Relaxed crystal structures

EuPtSi (P213), relaxed in r2SCAN:
{"group": "P2_13", "cell": {"a": 6.42}, "sites": [["Eu", "4a", 0.1243, 0.1243, 0.1243], ["Pt", "4a", 0.8339, 0.8339, 0.8339], ["Si", "4a", 0.4149, 0.4149, 0.4149]]}

Mg2Ni2GeSi (P4/nmm), relaxed in r2SCAN:
{"group": "P4/nmm", "origin": 2, "cell": {"a": 3.883, "c": 12.101}, "sites": [["Mg", "2c", 0.25, 0.25, 0.9141], ["Mg", "2c", 0.25, 0.25, 0.4088], ["Ni", "4f", 0.75, 0.25, 0.2456], ["Si", "2c", 0.25, 0.25, 0.1425], ["Ge", "2c", 0.25, 0.25, 0.6372]]}

MgNiSi (Pnma), relaxed in LDA:
{"group": "Pnma", "cell": {"a": 6.271, "b": 3.923, "c": 6.609}, "sites": [["Mg", "4c", -0.0057, 0.25, 0.6852], ["Ni", "4c", 0.1546, 0.25, 0.0569], ["Si", "4c", 0.7969, 0.25, 0.1179]]}

Mg2Pt2SnSi (P21/m), relaxed in r2SCAN:
{"group": "P2_1/m", "cell": {"a": 6.59, "b": 4.017, "c": 8.082, "beta": 89.69}, "sites": [["Mg", "2e", -0.0139, 0.25, 0.6928], ["Mg", "2e", 0.4669, 0.25, 0.8433], ["Pt", "2e", 0.2059, 0.25, 0.1174], ["Pt", "2e", 0.7261, 0.25, 0.332], ["Si", "2e", 0.8401, 0.25, 0.0508], ["Sn", "2e", 0.3277, 0.25, 0.4399]]}

Mg2Pt2GeSi (P21/m), relaxed in r2SCAN:
{"group": "P2_1/m", "cell": {"a": 6.455, "b": 3.99, "c": 7.695, "beta": 89.47}, "sites": [["Mg", "2e", -0.0276, 0.25, 0.6685], ["Mg", "2e", 0.4683, 0.25, 0.8342], ["Pt", "2e", 0.21, 0.25, 0.1268], ["Pt", "2e", 0.7232, 0.25, 0.352], ["Si", "2e", 0.8418, 0.25, 0.0537], ["Ge", "2e", 0.3363, 0.25, 0.4405]]}

Mg2Pt2GeSi (P21/m), relaxed in LDA:
{"group": "P2_1/m", "cell": {"a": 9.85, "b": 3.964, "c": 9.979, "beta": 100.01}, "sites": [["Mg", "2e", 0.3998, 0.25, 0.0717], ["Mg", "2e", 0.904, 0.25, 0.5675], ["Mg", "2e", 0.567, 0.25, 0.4019], ["Mg", "2e", 0.0736, 0.25, 0.9014], ["Pt", "2e", 0.7882, 0.25, 0.9218], ["Pt", "2e", 0.2913, 0.25, 0.4289], ["Pt", "2e", 0.9163, 0.25, 0.2962], ["Pt", "2e", 0.4362, 0.25, 0.7857], ["Ge", "2e", 0.1343, 0.25, 0.2002], ["Ge", "2e", 0.6905, 0.25, 0.1362], ["Si", "2e", 0.647, 0.25, 0.6938], ["Si", "2e", 0.2047, 0.25, 0.6429]]}

Mg2Pt2GeSi (P21/m), relaxed in r2SCAN:
{"group": "P2_1/m", "cell": {"a": 9.964, "b": 4.026, "c": 10.014, "beta": 99.47}, "sites": [["Mg", "2e", 0.3999, 0.25, 0.0734], ["Mg", "2e", 0.9036, 0.25, 0.5686], ["Mg", "2e", 0.5679, 0.25, 0.4023], ["Mg", "2e", 0.0738, 0.25, 0.9015], ["Pt", "2e", 0.7884, 0.25, 0.921], ["Pt", "2e", 0.292, 0.25, 0.4281], ["Pt", "2e", 0.9152, 0.25, 0.2961], ["Pt", "2e", 0.4345, 0.25, 0.7848], ["Ge", "2e", 0.1341, 0.25, 0.2008], ["Ge", "2e", 0.691, 0.25, 0.1365], ["Si", "2e", 0.6463, 0.25, 0.6944], ["Si", "2e", 0.2046, 0.25, 0.6429]]}

Mg2Pt2SnSi (I-42d), relaxed in r2SCAN:
{"group": "I-42d", "cell": {"a": 6.061, "c": 12.412}, "sites": [["Si", "4a", 0, 0, 0], ["Sn", "4b", 0, 0, 0.5], ["Pt", "8d", 0.2169, 0.25, 0.125], ["Mg", "8c", 0, 0, 0.2575]]}

Mg2Pt2SnSi (Pmc21), relaxed in r2SCAN:
{"group": "Pmc2_1", "cell": {"a": 4.013, "b": 8.043, "c": 6.619}, "sites": [["Mg", "2a", 0, 0.4174, 0.97], ["Mg", "2b", 0.5, 0.0759, 0.0154], ["Pt", "2a", 0, 0.8628, 0.2248], ["Pt", "2b", 0.5, 0.5899, 0.7908], ["Sn", "2a", 0, 0.811, 0.827], ["Si", "2b", 0.5, 0.6905, 0.1591]]}
